Relaxed crystal structures

Cs2SbP (P212121), relaxed in r2SCAN+rVV10:
{"group": "P2_12_12_1", "cell": {"a": 6.904, "b": 7.224, "c": 12.719}, "sites": [["Cs", "4a", 0.093, 0.1353, 0.4159], ["Cs", "4a", 0.165, 0.3342, 0.7803], ["P", "4a", 0.0997, 0.5812, 0.5294], ["Sb", "4a", 0.1644, 0.1776, 0.1044]]}

CsSb (I4/mmm), relaxed in r2SCAN+rVV10:
{"group": "I4/mmm", "cell": {"a": 7.864, "c": 10.836}, "sites": [["Cs", "4d", 0, 0.5, 0.25], ["Cs", "4e", 0, 0, 0.1904], ["Sb", "8h", 0.3162, 0.3162, 0]]}

CsSb (I41/a), relaxed in r2SCAN+rVV10:
{"group": "I4_1/a", "origin": 2, "cell": {"a": 13.808, "c": 7.564}, "sites": [["Cs", "16f", 0.419, 0.6181, 0.336], ["Sb", "16f", 0.3464, 0.5556, 0.8116]]}

CsSb2 (C2/m), relaxed in r2SCAN+rVV10:
{"group": "C2/m", "cell": {"a": 14.753, "b": 4.283, "c": 7.575, "beta": 94.7}, "sites": [["Cs", "4i", 0.3727, 0, 0.3795], ["Sb", "4i", 0.0581, 0, 0.1648], ["Sb", "4i", 0.6847, 0, 0.1157]]}

CsBiSb (C2/m), relaxed in r2SCAN+rVV10:
{"group": "C2/m", "cell": {"a": 14.995, "b": 4.385, "c": 7.569, "beta": 93.22}, "sites": [["Cs", "4i", 0.3706, 0, 0.3724], ["Bi", "4i", 0.0604, 0, 0.1726], ["Sb", "4i", 0.6896, 0, 0.1166]]}

CsBiSb (C2/m), relaxed in r2SCAN+rVV10:
{"group": "C2/m", "cell": {"a": 14.517, "b": 4.255, "c": 9.145, "beta": 98.86}, "sites": [["Cs", "4i", 0.6469, 0, 0.6944], ["Bi", "4i", 0.1052, 0, 0.0512], ["Sb", "4i", 0.618, 0, 0.2706]]}

CsBiSb (C2/m), relaxed in r2SCAN+rVV10:
{"group": "C2/m", "cell": {"a": 14.473, "b": 4.289, "c": 8.958, "beta": 103.9}, "sites": [["Cs", "4i", 0.8428, 0, 0.3177], ["Bi", "4i", 0.0989, 0, 0.1045], ["Sb", "4i", 0.5683, 0, 0.308]]}
